Relaxed surfaces of TiTc2 (I4/mmm)

Miller indices refer to the conventional cell with roughly a = 3.1 Å, c = 9.3 Å. A slab's termination, or an adsorbate's site, needn't be the most stable one. Unless it was free, the lattice is the bulk crystal's, which may come from another functional.

A (110) slab with CO added as an adsorbate (COTc16Ti8), relaxed in RPBE with the first 12 atoms held:
26
Lattice="2.1932 4.6959 0 -6.5797 4.6959 0 0 0 21.2797" pbc="T T F"
Ti 0 0 6.01
Ti -2.193 4.696 6.01
Tc -2.193 1.615 6.23
Tc 0 3.081 6.23
Tc -4.386 6.311 6.23
Tc -2.193 7.777 6.23
Tc 0 1.564 8.298
Tc -2.193 3.132 8.298
Ti -4.386 4.696 8.252
Ti 0 4.696 8.252
Tc -2.193 6.26 8.298
Tc -4.386 7.828 8.298
Tc -0.005 3.159 10.443
Tc -2.183 1.584 10.485
Tc -4.384 3.133 10.477
Ti -2.2 4.699 10.535
Tc -4.399 6.269 10.496
Ti -4.382 9.381 10.521
Tc -2.184 6.322 12.549
Tc -4.351 7.786 12.534
Tc -0.009 1.546 12.634
Tc -2.235 3.102 12.553
Ti -4.379 4.717 12.805
Ti -0.006 4.667 12.753
C 0.007 0.922 14.472
O 0.017 0.591 15.605

A (110) slab with CO added as an adsorbate (COTc16Ti8), relaxed in RPBE with the first 12 atoms held:
26
Lattice="2.1932 4.6959 0 -6.5797 4.6959 0 0 0 21.2797" pbc="T T F"
Ti 0 0 6.01
Ti -2.193 4.696 6.01
Tc -2.193 1.615 6.23
Tc 0 3.081 6.23
Tc -4.386 6.311 6.23
Tc -2.193 7.777 6.23
Tc 0 1.564 8.298
Tc -2.193 3.132 8.298
Ti -4.386 4.696 8.252
Ti 0 4.696 8.252
Tc -2.193 6.26 8.298
Tc -4.386 7.828 8.298
Tc -0.019 6.213 10.435
Tc -4.366 3.147 10.482
Tc -0.014 3.108 10.477
Ti -6.571 4.695 10.543
Ti -2.211 4.708 10.497
Tc -4.38 6.277 10.486
Tc 0.007 1.619 12.541
Tc -4.427 7.821 12.527
Tc -2.155 3.108 12.551
Tc -2.233 6.289 12.572
Ti -0.024 4.739 12.812
Ti -4.406 4.725 12.924
C -2.323 4.496 13.9
O -3.096 5.269 14.587
